Relaxed structures from a DFT study of the etch step (*O)2SiCl2 + Cl2(g) → (*O)SiCl3 + *OCl (Cl2 breaking the Si-O back bond) on α-quartz SiO2(0001) with 9.7 geminal silanols per nm²

They can include metastable forms, forms that only their symmetry keeps from distorting, and reference structures, such as a clean host or a free molecule. Many lattices were held, and may come from another functional. Learned potentials proposed many of the starting structures, and made any amorphous part.

A slab (4 Cl, 26 H, 82 O and 35 Si atoms), relaxed in r2SCAN+rVV10 with the first 56 atoms held:
147
Lattice="12.8783 0 0 -6.4392 11.153 0 0 0 25" pbc="T T F"
O 4.898 0.035 6
H 0.004 0.703 6.009
O 0.299 1.628 6
H 8.283 2.296 6.009
O 8.578 3.221 6
H 3.683 3.89 6.009
O 3.978 4.815 6
H -0.916 5.483 6.009
O -0.621 6.408 6
H 7.363 7.076 6.009
O 7.658 8.001 6
H 2.764 8.669 6.009
O 3.058 9.595 6
H -1.836 10.263 6.009
H 6.634 0.006 6.192
H 2.035 1.599 6.192
H 10.314 3.192 6.192
H 5.714 4.786 6.192
H 1.115 6.379 6.192
H -3.484 7.972 6.192
H 4.794 9.565 6.192
O 7.541 0.274 6.441
O 2.942 1.867 6.441
O -1.658 3.46 6.441
O 6.621 5.053 6.441
O 2.022 6.647 6.441
O -2.578 8.24 6.441
O 5.701 9.833 6.441
Si 4.106 0.968 7.098
Si -0.493 2.562 7.098
Si 7.786 4.155 7.098
Si 3.187 5.748 7.098
Si -1.413 7.341 7.098
Si 6.866 8.935 7.098
Si 2.267 10.528 7.098
O 9.677 0.513 7.697
O 5.077 2.107 7.697
O 0.478 3.7 7.697
O 8.757 5.293 7.697
O 4.157 6.887 7.697
O -0.442 8.48 7.697
O -5.042 10.073 7.697
O -0.869 1.538 8.291
O 7.41 3.131 8.291
O 2.81 4.724 8.291
O -1.789 6.317 8.291
O 6.49 7.911 8.291
O 1.891 9.504 8.291
O -2.709 11.097 8.291
Si 10.744 0.739 8.89
Si 6.144 2.333 8.89
Si 1.545 3.926 8.89
Si -3.054 5.519 8.89
Si 5.225 7.113 8.89
Si 0.625 8.706 8.89
Si -3.974 10.299 8.89
O 6.593 0.905 9.493
O 2.034 2.509 9.484
O 10.305 4.106 9.496
O 5.711 5.693 9.472
O 1.081 7.275 9.465
O -3.487 8.889 9.498
O 4.797 10.471 9.467
O 10.065 1.569 10.092
O 5.468 3.167 10.096
O 0.868 4.756 10.101
O 9.141 6.37 10.092
O 4.544 7.945 10.094
O -0.069 9.526 10.095
O -4.648 11.134 10.098
Si 1.742 1.478 10.694
Si 10.029 3.062 10.702
Si 5.437 4.666 10.688
Si 0.821 6.256 10.69
Si -3.757 7.86 10.718
Si 4.504 9.447 10.682
Si -0.132 11.019 10.698
O 0.282 1.684 11.341
O 8.559 3.259 11.34
O 3.978 4.881 11.348
O 3.037 9.683 11.312
O 4.849 0.061 11.374
O -0.614 6.452 11.402
O 7.688 8.125 11.419
O 7.426 0.088 11.839
O 2.868 1.704 11.84
O -1.712 3.283 11.831
O 6.579 4.905 11.807
O 1.981 6.532 11.78
O -2.611 8.073 11.841
O 5.626 9.685 11.822
Si 3.279 5.849 12.438
Si 2.328 10.593 12.447
Si 4.164 1.01 12.49
Si -0.423 2.576 12.495
Si 7.872 4.2 12.464
Si -1.34 7.358 12.531
Si 6.912 9.019 12.522
O 9.773 0.592 12.94
O 4.35 6.938 12.942
O 5.25 2.07 13.016
O 0.67 3.647 13.016
O 8.978 5.262 12.96
O -0.29 8.458 13.08
O -4.966 10.176 13.084
O 2.812 5.032 13.749
O 1.954 9.695 13.741
O 3.697 0.17 13.813
O -0.853 1.662 13.753
O 7.419 3.357 13.762
O -1.8 6.498 13.817
O 6.486 8.15 13.806
Si 10.737 0.805 14.236
Si 6.193 2.449 14.286
Si 1.591 4.115 14.262
Si -2.957 5.45 14.276
Si 5.269 7.192 14.261
Si 0.723 8.812 14.293
Si -3.999 10.466 14.331
O -2.034 4.196 14.748
O 4.911 10.61 14.838
O 6.032 5.903 14.858
O 6.967 1.219 14.994
O 2.432 2.937 15.004
O 1.444 7.548 15
H 10.423 3.384 15.11
H 5.614 5.058 15.124
H 4.447 9.8 15.108
H 6.595 0.336 15.201
H -0.319 4.748 15.197
H 1.012 6.683 15.177
Cl -3.275 8.799 15.221
H 8.938 1.589 15.316
O 9.903 1.723 15.306
H 4.307 3.18 15.266
O 5.272 3.334 15.306
O 0.635 4.969 15.272
H 8.054 6.066 15.35
H 3.366 7.749 15.327
O 4.319 7.966 15.349
H 1.976 2.196 15.431
O -0.086 9.768 15.355
O 8.997 5.905 15.516
H -1.007 9.525 15.526
Cl 1.419 0.219 15.845
Cl 6.256 8.349 17.367
Cl 7.826 8.627 18.566

A slab (4 Cl, 26 H, 82 O and 35 Si atoms), relaxed in r2SCAN+rVV10 with the first 56 atoms held:
147
Lattice="12.8783 0 0 -6.4392 11.153 0 0 0 25" pbc="T T F"
O 4.898 0.035 6
H 0.004 0.703 6.009
O 0.299 1.628 6
H 8.283 2.296 6.009
O 8.578 3.221 6
H 3.683 3.89 6.009
O 3.978 4.815 6
H -0.916 5.483 6.009
O -0.621 6.408 6
H 7.363 7.076 6.009
O 7.658 8.001 6
H 2.764 8.669 6.009
O 3.058 9.595 6
H -1.836 10.263 6.009
H 6.634 0.006 6.192
H 2.035 1.599 6.192
H 10.314 3.192 6.192
H 5.714 4.786 6.192
H 1.115 6.379 6.192
H -3.484 7.972 6.192
H 4.794 9.565 6.192
O 7.541 0.274 6.441
O 2.942 1.867 6.441
O -1.658 3.46 6.441
O 6.621 5.053 6.441
O 2.022 6.647 6.441
O -2.578 8.24 6.441
O 5.701 9.833 6.441
Si 4.106 0.968 7.098
Si -0.493 2.562 7.098
Si 7.786 4.155 7.098
Si 3.187 5.748 7.098
Si -1.413 7.341 7.098
Si 6.866 8.935 7.098
Si 2.267 10.528 7.098
O 9.677 0.513 7.697
O 5.077 2.107 7.697
O 0.478 3.7 7.697
O 8.757 5.293 7.697
O 4.157 6.887 7.697
O -0.442 8.48 7.697
O -5.042 10.073 7.697
O -0.869 1.538 8.291
O 7.41 3.131 8.291
O 2.81 4.724 8.291
O -1.789 6.317 8.291
O 6.49 7.911 8.291
O 1.891 9.504 8.291
O -2.709 11.097 8.291
Si 10.744 0.739 8.89
Si 6.144 2.333 8.89
Si 1.545 3.926 8.89
Si -3.054 5.519 8.89
Si 5.225 7.113 8.89
Si 0.625 8.706 8.89
Si -3.974 10.299 8.89
O 6.593 0.908 9.5
O 2.024 2.507 9.489
O 10.319 4.111 9.502
O 5.71 5.693 9.47
O 1.087 7.279 9.466
O -3.482 8.883 9.481
O 4.79 10.468 9.469
O 10.069 1.57 10.093
O 5.462 3.172 10.095
O 0.877 4.763 10.106
O 9.126 6.362 10.083
O 4.544 7.943 10.097
O -0.078 9.527 10.089
O -4.642 11.13 10.103
Si 1.743 1.474 10.7
Si 10.038 3.062 10.703
Si 5.438 4.671 10.692
Si 0.832 6.265 10.697
Si -3.776 7.855 10.693
Si 4.488 9.445 10.682
Si -0.14 11.016 10.698
O 8.568 3.263 11.335
O 3.017 9.671 11.305
O 4.837 0.062 11.367
O 0.283 1.659 11.355
O 3.994 4.909 11.375
O -0.607 6.472 11.403
O 7.655 8.13 11.356
O 7.41 0.073 11.849
O 2.871 1.71 11.843
O -1.707 3.265 11.841
O 6.591 4.908 11.8
O 1.993 6.55 11.785
O -2.652 8.059 11.836
O 5.601 9.685 11.831
Si 4.165 1.008 12.491
Si -0.425 2.548 12.51
Si 7.88 4.203 12.46
Si 3.282 5.869 12.469
Si -1.36 7.376 12.518
Si 6.903 9.007 12.485
Si 2.297 10.548 12.458
O 9.741 0.547 12.961
O 5.258 2.052 13.03
O 0.673 3.598 13.049
O 8.984 5.267 12.956
O 4.348 6.953 13.005
O -4.967 10.163 13.041
O -0.364 8.526 13.052
O 7.436 3.344 13.749
O 1.919 9.633 13.733
O 3.685 0.162 13.808
O -0.878 1.616 13.757
O 2.789 5.027 13.75
O -1.799 6.513 13.81
O 6.522 8.132 13.775
Si 10.681 0.816 14.245
Si 6.215 2.44 14.288
Si 1.592 4.098 14.286
Si -2.949 5.461 14.27
Si 5.342 7.145 14.283
Si 0.648 8.805 14.292
Si -4.011 10.45 14.295
O -2.028 4.2 14.732
O 6.152 5.847 14.795
O 4.637 10.528 14.878
O 6.994 1.222 15.007
O 2.472 2.94 15.024
O 1.253 7.518 15.013
H 10.415 3.401 15.103
H 5.72 5.024 15.11
H 6.623 0.332 15.2
H -0.346 4.676 15.194
H 0.848 6.645 15.179
Cl -3.317 8.808 15.241
O 9.883 1.771 15.305
H 4.337 3.203 15.27
O 5.305 3.333 15.311
O 0.606 4.9 15.305
H 8.057 6.033 15.344
H 3.89 8.471 15.337
O -0.115 9.83 15.331
H 8.921 1.615 15.36
H 2.024 2.226 15.496
O 9.007 5.909 15.513
O 4.499 7.745 15.534
H -1.012 9.582 15.586
H 5.283 10.464 15.59
Cl 1.348 0.233 15.774
Cl 6.199 8.54 17.305
Cl 7.579 9.171 18.626

A slab (4 Cl, 26 H, 82 O and 35 Si atoms), relaxed in r2SCAN+rVV10 with the first 56 atoms held:
147
Lattice="12.8783 0 0 -6.4392 11.153 0 0 0 25" pbc="T T F"
O 4.898 0.035 6
H 0.004 0.703 6.009
O 0.299 1.628 6
H 8.283 2.296 6.009
O 8.578 3.221 6
H 3.683 3.89 6.009
O 3.978 4.815 6
H -0.916 5.483 6.009
O -0.621 6.408 6
H 7.363 7.076 6.009
O 7.658 8.001 6
H 2.764 8.669 6.009
O 3.058 9.595 6
H -1.836 10.263 6.009
H 6.634 0.006 6.192
H 2.035 1.599 6.192
H 10.314 3.192 6.192
H 5.714 4.786 6.192
H 1.115 6.379 6.192
H -3.484 7.972 6.192
H 4.794 9.565 6.192
O 7.541 0.274 6.441
O 2.942 1.867 6.441
O -1.658 3.46 6.441
O 6.621 5.053 6.441
O 2.022 6.647 6.441
O -2.578 8.24 6.441
O 5.701 9.833 6.441
Si 4.106 0.968 7.098
Si -0.493 2.562 7.098
Si 7.786 4.155 7.098
Si 3.187 5.748 7.098
Si -1.413 7.341 7.098
Si 6.866 8.935 7.098
Si 2.267 10.528 7.098
O 9.677 0.513 7.697
O 5.077 2.107 7.697
O 0.478 3.7 7.697
O 8.757 5.293 7.697
O 4.157 6.887 7.697
O -0.442 8.48 7.697
O -5.042 10.073 7.697
O -0.869 1.538 8.291
O 7.41 3.131 8.291
O 2.81 4.724 8.291
O -1.789 6.317 8.291
O 6.49 7.911 8.291
O 1.891 9.504 8.291
O -2.709 11.097 8.291
Si 10.744 0.739 8.89
Si 6.144 2.333 8.89
Si 1.545 3.926 8.89
Si -3.054 5.519 8.89
Si 5.225 7.113 8.89
Si 0.625 8.706 8.89
Si -3.974 10.299 8.89
O 6.593 0.905 9.493
O 2.033 2.509 9.485
O 10.305 4.106 9.496
O 5.711 5.693 9.472
O 1.081 7.275 9.465
O -3.488 8.888 9.498
O 4.797 10.47 9.467
O 10.065 1.569 10.092
O 5.468 3.167 10.097
O 0.868 4.756 10.101
O 9.14 6.37 10.092
O 4.545 7.945 10.095
O -0.069 9.527 10.095
O -4.648 11.134 10.098
Si 1.742 1.478 10.694
Si 10.029 3.062 10.702
Si 5.438 4.666 10.688
Si 0.821 6.256 10.69
Si -3.757 7.86 10.718
Si 4.504 9.447 10.682
Si -0.132 11.019 10.698
O 0.283 1.683 11.343
O 8.56 3.26 11.342
O 3.979 4.881 11.348
O 3.036 9.683 11.312
O 4.849 0.06 11.375
O -0.613 6.452 11.403
O 7.688 8.124 11.419
O 7.426 0.088 11.839
O 2.869 1.705 11.84
O -1.711 3.283 11.831
O 6.58 4.906 11.806
O 1.983 6.532 11.78
O -2.61 8.073 11.841
O 5.626 9.684 11.822
Si 3.28 5.848 12.438
Si 2.328 10.592 12.447
Si 4.165 1.01 12.49
Si -0.423 2.575 12.497
Si 7.873 4.202 12.465
Si -1.34 7.359 12.532
Si 6.911 9.019 12.522
O 9.774 0.59 12.941
O 4.351 6.937 12.942
O 5.251 2.069 13.017
O 0.671 3.646 13.017
O 8.977 5.264 12.962
O -0.291 8.46 13.081
O -4.967 10.176 13.084
O 2.812 5.032 13.749
O 1.955 9.694 13.741
O 3.696 0.171 13.814
O -0.853 1.662 13.754
O 7.419 3.359 13.763
O -1.8 6.5 13.817
O 6.485 8.15 13.807
Si 10.736 0.806 14.237
Si 6.193 2.45 14.287
Si 1.59 4.115 14.263
Si -2.956 5.451 14.278
Si 5.267 7.192 14.262
Si 0.723 8.812 14.294
Si -4 10.466 14.33
O -2.034 4.197 14.749
O 4.908 10.612 14.846
O 6.03 5.905 14.863
O 6.967 1.222 14.996
O 2.432 2.938 15.006
O 1.442 7.548 15.001
H 10.423 3.385 15.11
H 5.612 5.059 15.127
H 4.443 9.801 15.108
H 6.596 0.339 15.203
H -0.32 4.748 15.196
H 1.01 6.683 15.177
Cl -3.274 8.8 15.22
H 8.935 1.592 15.315
O 9.901 1.727 15.305
H 4.307 3.181 15.266
O 5.271 3.335 15.306
O 0.634 4.97 15.272
H 3.361 7.751 15.321
O 4.314 7.967 15.348
H 1.975 2.197 15.433
H 8.057 6.069 15.356
O -0.084 9.77 15.356
O 8.999 5.906 15.52
H -1.005 9.529 15.529
Cl 1.416 0.218 15.845
Cl 6.235 8.325 17.376
Cl 7.815 8.554 18.573

A slab (4 Cl, 26 H, 82 O and 35 Si atoms), relaxed in r2SCAN+rVV10 with the first 56 atoms held:
147
Lattice="12.8783 0 0 -6.4392 11.153 0 0 0 25" pbc="T T F"
O 4.898 0.035 6
H 0.004 0.703 6.009
O 0.299 1.628 6
H 8.283 2.296 6.009
O 8.578 3.221 6
H 3.683 3.89 6.009
O 3.978 4.815 6
H -0.916 5.483 6.009
O -0.621 6.408 6
H 7.363 7.076 6.009
O 7.658 8.001 6
H 2.764 8.669 6.009
O 3.058 9.595 6
H -1.836 10.263 6.009
H 6.634 0.006 6.192
H 2.035 1.599 6.192
H 10.314 3.192 6.192
H 5.714 4.786 6.192
H 1.115 6.379 6.192
H -3.484 7.972 6.192
H 4.794 9.565 6.192
O 7.541 0.274 6.441
O 2.942 1.867 6.441
O -1.658 3.46 6.441
O 6.621 5.053 6.441
O 2.022 6.647 6.441
O -2.578 8.24 6.441
O 5.701 9.833 6.441
Si 4.106 0.968 7.098
Si -0.493 2.562 7.098
Si 7.786 4.155 7.098
Si 3.187 5.748 7.098
Si -1.413 7.341 7.098
Si 6.866 8.935 7.098
Si 2.267 10.528 7.098
O 9.677 0.513 7.697
O 5.077 2.107 7.697
O 0.478 3.7 7.697
O 8.757 5.293 7.697
O 4.157 6.887 7.697
O -0.442 8.48 7.697
O -5.042 10.073 7.697
O -0.869 1.538 8.291
O 7.41 3.131 8.291
O 2.81 4.724 8.291
O -1.789 6.317 8.291
O 6.49 7.911 8.291
O 1.891 9.504 8.291
O -2.709 11.097 8.291
Si 10.744 0.739 8.89
Si 6.144 2.333 8.89
Si 1.545 3.926 8.89
Si -3.054 5.519 8.89
Si 5.225 7.113 8.89
Si 0.625 8.706 8.89
Si -3.974 10.299 8.89
O 4.815 10.466 9.442
O 6.539 0.905 9.528
O 10.313 4.095 9.465
O 5.711 5.694 9.459
O 1.09 7.289 9.483
O -3.472 8.879 9.46
O 2.025 2.535 9.571
O 10.067 1.566 10.097
O 5.477 3.18 10.091
O 0.848 4.78 10.082
O 9.165 6.354 10.101
O 4.516 7.936 10.08
O -0.074 9.537 10.099
O -4.639 11.141 10.093
Si 4.471 9.444 10.64
Si 10.05 3.07 10.687
Si 5.449 4.675 10.682
Si 0.826 6.266 10.705
Si -3.733 7.857 10.68
Si -0.147 11.017 10.744
Si 1.759 1.458 10.759
O 3.007 9.725 11.237
O 8.594 3.305 11.345
O 7.662 8.077 11.293
O 0.296 1.626 11.425
O 3.995 4.875 11.354
O -0.593 6.497 11.444
O 4.874 0.023 11.525
O 7.444 0.12 11.847
O -1.675 3.301 11.792
O 6.607 4.958 11.773
O 2 6.517 11.79
O -2.607 8.117 11.806
O 5.569 9.635 11.809
O 2.87 1.622 11.938
Si 7.914 4.288 12.435
Si 6.899 8.955 12.396
Si 2.353 10.613 12.419
Si -0.424 2.587 12.515
Si 3.293 5.828 12.452
Si -1.326 7.455 12.531
Si 4.201 1.018 12.617
O -4.879 10.136 12.773
O 9.82 0.583 12.93
O 9.003 5.37 12.923
O 5.274 2.177 12.975
O 0.683 3.661 13.001
O 4.372 6.907 12.961
O -0.274 8.559 13.071
O 6.532 8.157 13.739
O 2.033 9.666 13.684
O -0.928 1.779 13.816
O 7.449 3.483 13.752
O 2.826 4.991 13.752
O -1.819 6.667 13.848
O 3.88 0.329 14.073
Si 6.234 2.545 14.234
Cl -5.269 10.848 14.246
Si 10.64 0.943 14.29
Si 1.567 4.129 14.269
Si -2.989 5.623 14.273
Si 5.289 7.256 14.258
Si 0.794 8.821 14.267
O -2.087 4.375 14.789
O 7.055 1.302 14.872
O 1.475 7.511 14.92
O 6.04 6.013 14.958
O 2.339 2.944 15.082
H 10.345 3.538 15.071
H 1.018 6.662 15.114
H 4.439 9.911 15.132
H 6.686 0.454 15.186
H 8.799 1.789 15.23
O 9.757 1.982 15.189
H -0.368 4.809 15.153
O 0.596 5.002 15.246
H 5.648 5.136 15.158
O 4.692 10.852 15.159
H 4.386 3.237 15.327
O 5.338 3.431 15.28
H 7.968 6.192 15.291
H 3.409 7.895 15.268
O 4.355 8.134 15.268
O 8.928 6.167 15.444
O 0.133 9.801 15.396
Si -3.1 11.058 15.542
Cl -3.014 9.04 15.746
H 1.846 2.459 15.759
H -0.6 9.46 15.921
Cl 1.684 0.533 16.735
Cl 4.735 0.677 16.85

A slab (4 Cl, 26 H, 82 O and 35 Si atoms), relaxed in r2SCAN+rVV10 with the first 56 atoms held:
147
Lattice="12.8783 0 0 -6.4392 11.153 0 0 0 25" pbc="T T F"
O 4.898 0.035 6
H 0.004 0.703 6.009
O 0.299 1.628 6
H 8.283 2.296 6.009
O 8.578 3.221 6
H 3.683 3.89 6.009
O 3.978 4.815 6
H -0.916 5.483 6.009
O -0.621 6.408 6
H 7.363 7.076 6.009
O 7.658 8.001 6
H 2.764 8.669 6.009
O 3.058 9.595 6
H -1.836 10.263 6.009
H 6.634 0.006 6.192
H 2.035 1.599 6.192
H 10.314 3.192 6.192
H 5.714 4.786 6.192
H 1.115 6.379 6.192
H -3.484 7.972 6.192
H 4.794 9.565 6.192
O 7.541 0.274 6.441
O 2.942 1.867 6.441
O -1.658 3.46 6.441
O 6.621 5.053 6.441
O 2.022 6.647 6.441
O -2.578 8.24 6.441
O 5.701 9.833 6.441
Si 4.106 0.968 7.098
Si -0.493 2.562 7.098
Si 7.786 4.155 7.098
Si 3.187 5.748 7.098
Si -1.413 7.341 7.098
Si 6.866 8.935 7.098
Si 2.267 10.528 7.098
O 9.677 0.513 7.697
O 5.077 2.107 7.697
O 0.478 3.7 7.697
O 8.757 5.293 7.697
O 4.157 6.887 7.697
O -0.442 8.48 7.697
O -5.042 10.073 7.697
O -0.869 1.538 8.291
O 7.41 3.131 8.291
O 2.81 4.724 8.291
O -1.789 6.317 8.291
O 6.49 7.911 8.291
O 1.891 9.504 8.291
O -2.709 11.097 8.291
Si 10.744 0.739 8.89
Si 6.144 2.333 8.89
Si 1.545 3.926 8.89
Si -3.054 5.519 8.89
Si 5.225 7.113 8.89
Si 0.625 8.706 8.89
Si -3.974 10.299 8.89
O 4.83 10.453 9.367
O 6.531 0.907 9.54
O 10.329 4.095 9.464
O 5.689 5.686 9.459
O 1.082 7.286 9.484
O -3.545 8.856 9.452
O 2.059 2.544 9.575
O 10.071 1.556 10.105
O 5.476 3.177 10.094
O 0.843 4.772 10.079
O 9.134 6.333 10.095
O 4.573 7.948 10.107
O -0.062 9.541 10.105
O -4.598 11.146 10.116
Si 4.563 9.476 10.613
Si 10.059 3.068 10.685
Si 5.442 4.67 10.689
Si 0.831 6.255 10.703
Si -3.761 7.834 10.682
Si 1.81 1.47 10.77
Si -0.121 11.017 10.763
O 3.117 9.759 11.246
O 8.605 3.328 11.334
O 0.343 1.647 11.419
O 3.996 4.855 11.384
O 7.672 8.003 11.4
O -0.572 6.466 11.469
O 4.925 0.015 11.595
O -2.539 8.111 11.693
O 5.738 9.789 11.679
O 7.507 0.121 11.828
O -1.677 3.27 11.803
O 6.603 4.956 11.775
O 2.006 6.507 11.78
O 2.919 1.618 11.96
Si 7.93 4.315 12.422
Si 6.913 8.999 12.425
Si 2.42 10.629 12.408
Si -0.396 2.59 12.506
Si 3.281 5.814 12.468
Si -1.306 7.47 12.505
Si 4.239 1.02 12.672
O 9 5.42 12.903
O 9.846 0.618 12.958
O 5.319 2.17 13.032
O 0.66 3.716 12.975
O 4.327 6.913 12.981
O -0.262 8.585 13.046
O -4.792 10.053 12.968
O 2.087 9.643 13.638
O 6.318 8.322 13.742
O -0.841 1.759 13.818
O 7.507 3.507 13.751
O 2.801 5.004 13.782
O -1.833 6.727 13.838
Cl -3.919 9.071 14.05
O 3.905 0.353 14.148
Si 0.803 8.883 14.236
Si 10.725 0.929 14.295
Si 6.275 2.612 14.271
Si 1.509 4.174 14.271
Si -3.008 5.686 14.26
Si 5.195 7.316 14.29
O -2.126 4.426 14.784
O 7.041 1.418 15.041
O 6.06 6.131 14.964
O 1.388 7.593 15.002
O 2.208 2.977 15.111
H 10.335 3.577 15.064
H -0.428 4.89 15.119
H 0.941 6.719 15.111
O 4.828 10.794 15.068
H 6.749 0.488 15.17
O 9.855 1.945 15.239
O 5.387 3.601 15.23
O 0.532 5.1 15.194
H 5.707 5.232 15.151
H 4.418 9.917 15.175
H 8.892 1.78 15.274
H 7.958 6.296 15.281
H 3.277 7.864 15.312
O 4.223 8.104 15.334
O 0.181 9.971 15.291
H 4.46 3.365 15.381
O 8.923 6.284 15.418
Si 3.398 0.039 15.649
H 1.645 2.367 15.606
Cl 1.389 0.176 15.936
H -0.488 9.657 15.916
Cl -2.481 9.407 16.561
Cl 4.269 1.351 16.944

A slab (4 Cl, 26 H, 82 O and 35 Si atoms), relaxed in r2SCAN+rVV10 with the first 56 atoms held:
147
Lattice="12.8783 0 0 -6.4392 11.153 0 0 0 25" pbc="T T F"
O 4.898 0.035 6
H 0.004 0.703 6.009
O 0.299 1.628 6
H 8.283 2.296 6.009
O 8.578 3.221 6
H 3.683 3.89 6.009
O 3.978 4.815 6
H -0.916 5.483 6.009
O -0.621 6.408 6
H 7.363 7.076 6.009
O 7.658 8.001 6
H 2.764 8.669 6.009
O 3.058 9.595 6
H -1.836 10.263 6.009
H 6.634 0.006 6.192
H 2.035 1.599 6.192
H 10.314 3.192 6.192
H 5.714 4.786 6.192
H 1.115 6.379 6.192
H -3.484 7.972 6.192
H 4.794 9.565 6.192
O 7.541 0.274 6.441
O 2.942 1.867 6.441
O -1.658 3.46 6.441
O 6.621 5.053 6.441
O 2.022 6.647 6.441
O -2.578 8.24 6.441
O 5.701 9.833 6.441
Si 4.106 0.968 7.098
Si -0.493 2.562 7.098
Si 7.786 4.155 7.098
Si 3.187 5.748 7.098
Si -1.413 7.341 7.098
Si 6.866 8.935 7.098
Si 2.267 10.528 7.098
O 9.677 0.513 7.697
O 5.077 2.107 7.697
O 0.478 3.7 7.697
O 8.757 5.293 7.697
O 4.157 6.887 7.697
O -0.442 8.48 7.697
O -5.042 10.073 7.697
O -0.869 1.538 8.291
O 7.41 3.131 8.291
O 2.81 4.724 8.291
O -1.789 6.317 8.291
O 6.49 7.911 8.291
O 1.891 9.504 8.291
O -2.709 11.097 8.291
Si 10.744 0.739 8.89
Si 6.144 2.333 8.89
Si 1.545 3.926 8.89
Si -3.054 5.519 8.89
Si 5.225 7.113 8.89
Si 0.625 8.706 8.89
Si -3.974 10.299 8.89
O 4.844 10.468 9.418
O 10.3 4.086 9.456
O 5.71 5.694 9.455
O 1.079 7.283 9.472
O -3.477 8.876 9.452
O 6.522 0.913 9.562
O 2.03 2.543 9.592
O 10.07 1.56 10.104
O 5.469 3.189 10.085
O 0.846 4.777 10.079
O 9.171 6.344 10.105
O 4.522 7.94 10.08
O -0.068 9.543 10.101
O -4.64 11.149 10.087
Si 4.503 9.455 10.623
Si 10.05 3.068 10.686
Si 5.443 4.681 10.68
Si 0.813 6.264 10.695
Si -3.73 7.85 10.671
Si 1.762 1.457 10.774
Si -0.145 11.012 10.775
O 3.039 9.77 11.197
O 7.66 8.037 11.277
O 0.3 1.633 11.448
O 8.598 3.296 11.359
O 3.999 4.897 11.368
O -0.616 6.467 11.422
O -1.549 11.15 11.594
O -1.669 3.315 11.778
O 6.608 4.961 11.766
O 1.991 6.539 11.768
O -2.6 8.123 11.786
O 5.603 9.642 11.79
O 7.456 0.113 11.872
O 2.874 1.588 11.963
Si 7.912 4.293 12.431
Si 3.286 5.872 12.444
Si 6.927 8.945 12.376
Si 2.38 10.601 12.411
Si -0.426 2.61 12.524
Si -1.321 7.451 12.507
Si 4.196 0.998 12.671
O -4.801 10.079 12.727
O 9 5.365 12.93
O 9.814 0.587 12.96
O 5.27 2.172 12.993
O 0.684 3.683 13.002
O 4.359 6.958 12.95
O -0.227 8.524 13.001
O 2.086 9.598 13.631
O 7.413 3.494 13.748
O 6.55 8.16 13.722
O -0.974 1.854 13.843
O 2.807 5.058 13.752
O -1.83 6.692 13.834
Cl -5.421 10.976 14.01
O 3.888 0.376 14.175
Si 5.277 7.309 14.245
Si 0.794 8.827 14.233
Si 10.605 1.002 14.32
Si 6.147 2.658 14.261
Si 1.564 4.171 14.266
Si -2.991 5.65 14.274
O -2.08 4.42 14.814
O 2.399 3.005 15.041
O 5.996 6.059 14.968
O 1.442 7.541 14.958
O 6.871 1.448 15.113
H 10.345 3.591 15.097
H 0.242 10.745 15.113
O 9.705 2.067 15.174
H 4.225 3.362 15.214
H -0.378 4.812 15.169
H 5.557 5.215 15.198
H 0.979 6.705 15.171
O 4.371 8.227 15.244
H 4.494 9.993 15.162
H 8.755 1.884 15.267
O 5.192 3.519 15.263
O 0.586 5.002 15.265
H 7.952 6.235 15.268
H 3.421 8.009 15.261
O 0.063 9.809 15.289
O 4.603 10.956 15.276
O 8.907 6.177 15.439
Si -2.948 10.995 15.648
H 1.952 2.422 15.672
Cl -3.142 9.008 15.661
H 6.425 1.282 15.964
Cl 1.837 0.588 16.693
Cl 4.861 0.432 17.079
